Relaxed structures: amorphous Ga30Zn29Hf24Si17 oxide

A learned potential made each cell by melting and quenching, and DFT then relaxed it at 0 K.

A cell of the glass, with its volume free (Ga12Hf9O61Si7Zn11), relaxed in r2SCAN+rVV10:
100
Lattice="10.6945 0 0 0 10.6945 0 0 0 10.6945" pbc="T T T"
O 9.661 6.795 0.117
O 5.572 7.905 0.134
Hf 3.269 2.263 0.251
O 9.974 1.697 0.475
O 5.286 2.965 0.487
O 1.953 6.357 0.605
O 0.232 9.099 0.81
O 1.678 0.641 1.27
O 4.17 0.608 1.272
O 9.139 4.512 1.312
O 7.372 1.998 1.429
Ga 9.245 8.114 1.43
Ga 7.328 0.159 1.527
Zn 0.129 5.711 1.482
O 3.103 9.037 1.539
Ga 10.549 0.21 1.636
Zn 3.119 5.075 1.645
Ga 5.997 6.845 1.575
O 5.143 5.226 1.693
O 8.846 9.935 1.705
Ga 9.059 2.773 1.882
O 2.922 3.156 1.949
Si 2.901 10.592 2.037
O 7.703 7.145 2.087
Ga 5.949 3.495 2.19
O 6.073 9.815 2.34
O 0.711 4.492 2.804
O 10.165 7.138 2.85
O 9.915 1.557 2.998
O 7.557 3.91 3.205
Zn 8.289 5.688 3.217
O 5.254 7.572 3.296
O 2.868 0.416 3.571
Zn 3.341 2.346 3.626
O 5.229 2.626 3.648
O 2.958 5.646 3.605
O 10.636 9.861 3.646
Si 6.048 8.992 3.724
Si 1.581 4.852 4.075
Ga 3.707 7.169 4.288
O 7.554 8.755 4.344
Hf 0.3 8.056 4.384
O 2.293 8.325 4.416
Ga 9.653 0.532 4.507
Zn 6.894 2.616 4.567
O 2.072 3.444 4.805
O 5.153 9.642 4.879
O 0.788 5.87 5.108
Zn 3.146 10.027 5.054
O 8.246 1.496 5.298
O 7.739 6.265 5.261
Si 8.039 7.86 5.632
O 9.642 7.944 5.842
O 4.295 7.165 6.047
O 10.121 10.602 6.178
O 6.557 3.473 6.386
Zn 10.636 4.89 6.521
Ga 2.378 3.043 6.574
O 4.192 4.561 6.588
O 9.024 3.978 6.673
O 1.567 1.369 6.781
Ga 7.603 5.197 6.81
Zn 5.162 9.025 6.758
O 4.005 2.122 6.894
O 7.198 8.372 6.923
O 3.432 9.921 6.876
Ga 8.391 2.228 7.037
Si 5.112 3.296 7.149
Si 4.447 6.058 7.2
Si 0.233 0.582 7.358
O 1.538 4.385 7.501
O 6.037 6.044 7.629
O 7.163 1.211 7.996
O 9.982 1.746 8.065
Hf 2.851 0.369 8.314
O 8.542 6.156 8.269
Zn 7.461 10.099 8.372
O 3.609 6.278 8.541
O 0.869 10.298 8.453
O 5.469 3.437 8.701
O 5.605 9.126 8.684
Zn 9.905 7.719 8.924
O 1.045 7.272 8.998
Hf 6.788 7.462 9.044
Hf 1.845 5.39 9.262
O 8.348 8.702 9.35
O 4.435 1.001 9.493
O 1.862 1.991 9.475
O 8.104 3.221 9.571
Ga 0.051 2.438 9.697
O 0.075 4.337 9.732
O 3.056 9.487 9.661
Hf 6.543 2.023 9.854
Hf 8.751 5.025 10.082
O 3.195 4.259 10.233
Zn 5.111 4.798 10.179
O 6.825 5.773 10.286
O 6.673 0.055 10.482
Hf 4.828 9.79 10.61
Hf 1.77 8.308 10.673

A cell of the glass, with its volume free (Ga12Hf10O62Si6Zn12), relaxed in r2SCAN+rVV10:
102
Lattice="10.6801 0 0 0 10.6801 0 0 0 10.6801" pbc="T T T"
O 4.752 3.456 0.099
O 7.121 4.603 0.134
O 4.278 8.703 0.267
O 0.526 8.774 0.261
O 5.519 0.869 0.44
O 10.058 1.2 0.45
Hf 6.534 2.668 0.836
O 7.671 7.175 0.974
Si 7.386 8.758 0.971
O 8.93 9.319 1.086
O 1.537 6.76 1.249
Hf 3.986 10.44 1.201
Zn 1.808 2.514 1.532
Hf 3.496 7.161 1.45
O 5.063 5.883 1.59
Hf 10.081 7.495 1.624
O 1.923 0.409 1.66
O 9.021 5.341 1.712
Ga 7.064 5.598 1.864
Si 9.663 1.637 1.951
O 8.13 2.044 2.016
O 6.358 9.156 2.181
O 0.084 2.782 2.392
O 3.337 8.877 2.521
O 6.222 3.852 2.571
O 3.19 3.195 2.731
Si 1.075 10.443 2.905
O 10.187 0.392 2.981
Zn 10.11 4.42 2.984
Ga 4.42 4.611 2.991
O 4.319 0.492 3.107
O 0.619 8.901 3.151
O 8.822 8.158 3.306
O 10.643 6.264 3.419
O 3.368 6.23 3.533
O 7.097 6.329 3.683
Ga 6.809 8.194 3.679
Ga 3.343 1.811 3.954
Zn 1.587 7.034 3.956
O 1.939 0.262 4.227
Ga 8.944 6.446 4.347
Zn 6.954 3.993 4.423
Hf 3.584 9.52 4.396
O 8.836 4.5 4.604
Hf 9.295 9.74 4.618
O 5.156 8.186 4.709
O 5.085 4.622 4.766
O 8.504 0.897 4.953
O 7.405 9.264 5.112
O 2.418 8.117 5.364
O 3.299 2.488 5.593
Hf 4.478 6.403 5.651
O 4.634 10.576 5.703
O 9.418 7.494 5.789
O 6.766 2.73 5.945
Zn 9.513 3.723 6.22
Si 7.779 1.504 6.26
O 0.141 5.126 6.33
O 10.357 10.041 6.331
Zn 4.844 3.468 6.419
O 6.314 5.99 6.582
Hf 5.903 9.279 6.572
O 3.338 5.162 6.703
Zn 1.306 8.852 6.745
Zn 3.758 1.108 6.906
Ga 1.729 4.526 7.073
O 7.035 0.37 7.182
Zn 0.359 1.05 7.242
O 9.103 2.117 7.152
O 4.531 7.819 7.175
O 2.253 0.002 7.321
Ga 9.932 6.481 7.267
O 1.135 2.85 7.698
O 7.414 8.214 7.652
Zn 9.159 9.166 7.767
Si 6.981 6.639 7.92
O 4.52 2.39 8.101
O 0.139 7.889 8.084
O 8.42 5.854 8.27
O 5.102 9.877 8.424
O 1.239 5.369 8.747
Si 2.173 10.368 8.943
O 2.461 8.76 8.979
O 0.631 0.145 9.115
Ga 4.427 8.084 9.098
O 8.76 10.547 9.1
O 5.914 6.669 9.162
Hf 6.62 0.216 9.299
Zn 9.104 1.937 9.309
Ga 0.794 3.679 9.386
O 7.261 2.097 9.734
Ga 3.711 2.399 9.72
O 9.742 3.681 9.825
Hf 1.314 7.153 9.834
O 3.172 0.516 9.956
O 3.379 6.581 10.066
Zn 5.111 5.279 10.239
O 6.801 9.241 10.272
O 2.101 3.026 10.425
Ga 8.839 5.213 10.388
O 10.074 6.58 10.412
Ga 10.072 10.147 10.443

A cell of the glass, with its volume free (Ga12Hf9O61Si7Zn11), relaxed in r2SCAN+rVV10:
100
Lattice="10.5924 0 0 0 10.5924 0 0 0 10.5924" pbc="T T T"
O 2.066 4.605 0.241
O 3.193 7.019 0.168
Zn 0.482 8.889 0.243
O 8.058 5.398 0.444
Ga 5.099 6.774 0.53
O 9.182 9.26 0.549
O 8.696 2.43 0.627
Si 1.916 6.14 0.716
Hf 8.473 7.363 0.978
O 2.113 1.618 1.109
Ga 2.971 3.206 1.15
O 6.995 10.499 1.193
O 5.603 2.16 1.311
Zn 3.05 8.892 1.298
Hf 8.928 0.566 1.45
O 4.848 8.489 1.417
Hf 7.29 3.795 1.542
O 5.459 5.227 1.469
O 1.31 8.813 2.059
Si 6.221 0.956 2.208
O 1.842 6.19 2.329
O 7.214 7.829 2.46
O 8.87 4.377 2.649
O 9.599 7.44 2.724
O 7.594 1.614 2.825
O 3.235 3.791 2.896
Ga 4.84 4.689 3.135
Zn 5.57 8.568 3.229
O 5.311 0.161 3.288
O 9.698 0.235 3.366
O 6.368 3.765 3.404
Ga 0.722 7.282 3.368
Zn 1.057 10.128 3.41
O 2.393 0.73 3.946
Zn 1.773 4.564 3.924
Si 9.204 4.943 4.096
Ga 8.195 7.845 4.078
O 0.119 5.53 4.228
O 5.003 6.077 4.35
O 3.86 8.505 4.477
Zn 7.274 2.648 4.706
O 8.176 6.078 4.696
O 1.098 8.514 4.712
Hf 4.003 0.111 4.91
Si 9.209 0.079 4.985
O 6.535 8.349 5
O 2.518 6.058 5.13
Si 3.844 6.978 5.105
O 8.962 3.695 5.161
O 9.067 9.067 5.242
O 4.361 2.011 5.497
O 7.945 0.96 5.572
Zn 1.647 1.609 5.551
O 1.154 3.397 5.692
Zn 6.591 5.587 5.703
O 10.56 0.439 5.849
O 6.19 3.775 6.122
O 2.507 0.05 6.469
Hf 0.904 9.174 6.567
Si 4.923 2.949 6.7
Zn 2.096 4.917 6.683
O 4.384 7.07 6.653
O 5.038 10.211 6.711
Hf 9.987 3.473 6.897
Hf 6.011 8.391 6.908
O 10.543 7.367 7.124
Zn 6.902 0.632 7.34
O 3.752 3.904 7.329
O 7.095 6.662 7.354
Ga 8.929 8.115 7.818
O 7.547 9.312 7.779
O 5.492 1.994 7.901
O 0.396 4.773 7.858
O 2.369 8.644 7.902
O 8.396 4.211 8.134
O 9.992 2.099 8.281
O 10.242 9.519 8.254
Hf 3.534 10.34 8.325
O 2.408 5.91 8.447
Ga 3.594 7.285 8.464
Ga 0.278 6.364 8.708
O 4.813 8.623 8.774
Ga 9.6 0.434 8.923
O 2.205 1.241 8.909
O 7.829 0.992 9.091
Ga 3.584 4.571 9.114
Hf 7.201 5.602 9.153
O 9.005 6.892 9.236
O 5.039 5.809 9.281
Ga 8.365 2.786 9.38
O 4.889 0.335 9.802
Ga 5.433 2.094 9.895
O 6.687 3.564 9.954
O 3.943 3.145 10.159
O 2.234 9.841 10.349
Si 1.684 0.823 10.377
O 6.726 7.499 10.385
Zn 5.934 9.395 10.436
O 0.625 6.855 10.536
O 0.022 0.665 10.557

A cell of the glass, with its volume free (Ga12Hf9O62Si7Zn12), relaxed in r2SCAN+rVV10:
102
Lattice="10.9653 0 0 0 10.9653 0 0 0 10.9653" pbc="T T T"
O 9.979 2.26 0.16
O 0.863 5.571 0.269
Ga 1.905 8.516 0.252
O 9.337 10.633 0.273
Hf 3.433 0.693 0.398
Ga 10.928 3.886 0.41
O 7.16 9.509 0.375
O 8.33 6.83 0.51
O 4.433 2.559 0.566
O 3.475 5.144 0.881
Ga 7.695 5.104 0.901
Si 5.687 8.925 0.865
O 4.488 9.957 0.854
Zn 10.277 6.967 0.952
O 6.78 3.313 1.335
Zn 8.463 2.297 1.496
O 9.511 4.705 1.49
Zn 8.711 9.591 1.766
O 0.403 10.953 1.751
Hf 4.832 4.138 1.897
O 0.853 3.358 1.955
O 6.273 5.645 2.052
O 1.893 8.278 2.066
O 2.962 0.785 2.349
O 5.92 8.271 2.315
O 10.037 8.304 2.332
Zn 1.191 1.613 2.758
Si 5.754 6.845 3.058
Hf 0.551 9.469 3.118
O 9.335 2.501 3.232
Hf 10.606 4.216 3.344
O 4.268 6.383 3.389
O 4.211 3.414 3.512
O 8.737 10.485 3.504
Zn 2.484 6.998 3.689
O 0.642 5.918 3.77
Ga 3.468 10.736 3.796
Ga 9.704 0.964 4.144
O 0.48 0.406 4.199
O 6.86 6.859 4.243
O 5.196 10.408 4.177
O 2.303 9.446 4.367
O 1.044 3.184 4.51
O 9.209 5.375 4.535
Ga 2.97 3.119 4.744
O 10.771 8.695 4.914
Zn 8.817 9.14 4.857
O 3.477 1.322 5.128
Si 7.903 6.093 5.215
Ga 5.328 0.683 5.466
O 6.896 1.536 5.63
Hf 10.849 6.684 5.555
O 1.889 7.142 5.594
O 8.686 7.378 5.936
O 9.49 1.212 6.024
Ga 1.466 8.895 6.087
O 2.883 4.115 6.254
O 7.13 5.181 6.27
Zn 0.993 3.617 6.439
O 7.929 10.096 6.36
Si 7.984 0.771 6.532
Zn 2.75 0.766 6.877
O 10.705 5.006 6.931
O 1.468 10.348 7.143
O 4.656 0.245 7.183
Zn 0.004 0.606 7.167
O 0.215 7.85 7.311
Zn 7.698 8.493 7.406
O 1.379 2.046 7.498
Zn 3.738 4.552 7.821
O 7.855 1.172 8.096
Hf 6.609 5.094 8.19
O 4.778 6.101 8.243
O 8.599 3.91 8.34
O 5.381 3.443 8.442
Si 9.998 4.806 8.395
O 7.136 7.015 8.494
Si 4.973 10.477 8.604
O 3.964 9.218 8.729
O 6.468 9.868 8.737
O 10.102 0.646 8.993
Ga 10.487 7.865 8.95
O 8.853 8.837 9.103
Zn 1.723 2.871 9.175
O 9.778 6.17 9.16
Ga 9.145 2.332 9.32
O 10.835 3.723 9.322
Ga 4.369 7.536 9.264
O 2.557 4.588 9.41
O 4.808 0.745 9.715
Hf 8.129 10.695 9.668
Ga 7.525 7.722 10.143
Hf 5.939 2.696 10.227
O 6.827 4.631 10.216
O 2.786 7.122 10.262
O 7.62 1.625 10.458
O 0.166 8.322 10.591
O 2.052 10.257 10.636
O 1.763 1.758 10.703
Si 2.418 5.548 10.718
O 5.585 7.71 10.695
Hf 0.239 0.332 10.808

A cell of the glass, with its volume free (Ga12Hf10O63Si7Zn11), relaxed in r2SCAN+rVV10:
103
Lattice="10.9125 0 0 0 10.9125 0 0 0 10.9125" pbc="T T T"
O 0.459 1.66 0.318
O 1.888 8.171 0.332
O 8.424 8.252 0.33
O 9.389 3.83 0.477
Si 1.827 0.801 0.626
O 5.522 8.902 0.554
Zn 7.446 3.323 0.748
O 3.235 1.616 0.922
Hf 10.814 5.309 0.887
O 3.956 6.663 1.438
Ga 10.182 2.431 1.491
O 5.738 3.111 1.6
O 6.69 6.622 1.617
Si 2.48 7.344 1.564
Si 8.18 7.372 1.679
O 8.489 1.876 1.919
O 9.417 6.363 1.895
O 1.538 0.001 1.991
O 1.29 6.294 2.072
O 0.45 3.681 2.222
Zn 6.156 9.297 2.303
Zn 4.086 0.968 2.58
O 7.953 8.503 2.844
O 2.476 8.219 2.919
O 5.952 0.193 3.076
Zn 5.189 6.712 3.08
Zn 2.04 3.732 3.242
Ga 7.579 1.081 3.279
Ga 5.475 3.505 3.37
O 10.774 8.73 3.583
O 3.735 2.662 3.68
Hf 1.607 9.938 3.695
O 5.186 8.466 3.772
Hf 1.048 6.988 4.095
O 3.432 10.793 4.103
O 8.804 0.039 4.164
O 5.471 5.155 4.164
O 6.83 2.511 4.302
O 2.02 5.228 4.389
O 8.366 4.878 4.513
Hf 8.992 8.958 4.541
O 0.697 0.191 5.01
Hf 5.161 10.019 5.025
O 10.316 6.626 5.149
O 1.878 8.39 5.292
O 7.984 7.359 5.542
Ga 3.654 2.112 5.568
Si 8.903 5.999 5.569
O 7.06 9.662 5.645
Hf 7.992 3.391 5.741
Zn 9.801 0.558 5.776
O 9.708 2.48 5.916
Ga 5.151 5.284 6.037
O 3.979 3.819 6.115
O 3.607 6.37 6.224
O 4.694 0.795 6.305
Ga 2.462 4.888 6.257
O 9.952 9.42 6.353
O 2.029 2.006 6.473
O 0.657 4.628 6.602
O 4.79 8.794 6.611
Ga 1.43 0.213 6.688
Ga 2.982 8.033 6.722
O 8.783 5.088 6.943
O 6.4 3.796 6.955
Ga 0.297 2.804 7.07
Hf 6.749 8.227 7.097
O 6.152 6.357 7.152
O 2.521 9.951 7.53
O 0.01 0.932 7.65
O 7.347 1.391 7.74
Si 9.701 9.104 7.919
O 8.906 7.663 8.048
O 1.649 7.382 8.095
Zn 4.007 0.453 8.153
O 2.516 4.739 8.229
O 8.35 9.995 8.244
Zn 7.271 5.122 8.29
Ga 6.072 2.6 8.36
Hf 0.624 5.46 8.536
O 10.72 3.569 8.716
Si 7.849 0.441 8.961
O 10.881 9.331 8.985
O 4.518 2.094 9.102
O 6.279 8.397 9.121
Hf 2.26 8.866 9.445
Zn 9.15 3.047 9.542
O 4.159 9.955 9.494
Zn 10.859 0.407 9.558
O 7.225 3.381 9.637
O 3.82 7.29 9.64
Ga 3.205 5.514 9.705
O 9.031 1.08 9.844
Ga 8.7 7.169 9.831
O 6.581 0.027 9.922
O 7.229 6.067 9.924
O 10.189 6.126 9.979
Si 5.645 9.609 10.009
O 1.827 10.814 10.183
O 4.742 4.846 10.44
O 1.52 5.243 10.489
Hf 5.521 6.768 10.765
Zn 4.493 2.905 10.908

A cell of the glass, with its volume free (Ga12Hf10O62Si6Zn12), relaxed in r2SCAN+rVV10:
102
Lattice="10.8019 0 0 0 10.8019 0 0 0 10.8019" pbc="T T T"
O 9.199 2.953 0.084
O 2.885 0.501 0.333
O 6.81 0.722 0.324
O 3.652 8.629 0.368
O 6.659 4.174 0.749
O 1.486 6.588 0.773
Ga 1.925 8.367 0.844
Ga 6.279 2.344 1.123
Zn 10.243 9.407 1.147
O 3.199 4.195 1.152
Hf 7.297 9.822 1.207
Hf 0.01 2.594 1.321
Hf 5.188 7.669 1.396
O 10.705 0.591 1.48
Zn 4.244 10.742 1.574
O 4.561 1.962 1.729
Zn 8.301 4.288 1.888
O 10.283 4.473 1.91
O 9.65 7.312 1.889
Ga 0.323 6.118 2.217
O 7.121 7.644 2.185
O 5.521 9.553 2.187
O 1.087 9.115 2.292
O 4.11 6.416 2.463
Ga 1.343 0.134 2.591
O 7.475 2.477 2.624
Si 3.354 4.995 2.556
O 1.564 2.202 2.909
Si 8.435 7.139 2.965
O 8.234 10.675 2.958
O 1.843 5.236 3.112
O 3.185 10.728 3.224
Zn 3.598 2.288 3.408
Si 8.353 1.463 3.545
O 9.84 2.104 3.512
O 8.258 5.566 3.458
O 4.148 4.103 3.658
O 0.155 6.842 4.12
O 8.575 8.07 4.313
O 1.211 0.124 4.589
Ga 0.573 2.364 4.588
Si 2.89 0.044 4.828
Ga 7.971 9.946 4.811
Ga 1.415 5.687 4.898
O 7.862 1.11 5.052
O 3.422 1.528 5.245
O 0.466 4.099 5.227
Zn 4.529 5.052 5.292
Ga 7.847 5.144 5.264
O 6.216 5.902 5.343
O 3.033 6.364 5.509
O 6.36 9.472 5.451
Hf 10.186 7.747 5.747
Zn 6.074 7.681 5.761
O 3.438 9.771 5.883
O 9.462 9.766 5.908
O 8.534 3.682 6.139
O 1.03 8.861 6.207
Ga 0.249 10.623 6.269
O 0.507 1.684 6.37
O 8.936 6.217 6.423
O 0.642 6.304 6.688
O 4.15 4.025 6.838
Zn 5.241 10.268 6.813
Zn 7.699 1.953 6.877
Hf 2.727 7.856 6.876
Zn 4.072 2.135 7.047
Hf 10.29 4.558 7.02
O 4.737 8.001 7.191
O 5.812 1.36 7.303
O 1.293 3.931 7.863
Ga 2.915 4.807 7.895
O 7.442 8.239 8.243
O 0.343 0.017 8.299
O 9.83 2.756 8.305
Zn 8.249 6.48 8.32
O 10.145 8.497 8.31
O 7.966 0.428 8.407
Hf 0.976 2.01 8.464
O 6.374 5.908 8.515
O 2.867 6.536 8.489
O 2.234 9.085 8.5
O 2.932 1.619 8.636
Ga 8.602 9.561 8.841
Si 0.66 9.3 8.878
O 5.174 10.067 8.857
O 7.345 3.338 8.956
O 9.373 5.064 8.985
Hf 5.602 7.779 9.03
Ga 6.266 0.871 9.15
Si 8.885 3.521 9.399
O 3.679 4.214 9.523
Zn 3.398 10.25 9.601
Hf 5.757 4.463 9.744
O 5.257 2.333 10.017
O 1.2 2.607 10.489
Zn 2.938 5.865 10.497
O 0.731 9.196 10.471
O 4.975 6.349 10.559
Hf 3.323 2.462 10.746
O 6.35 8.57 10.708
O 8.789 9.545 10.712
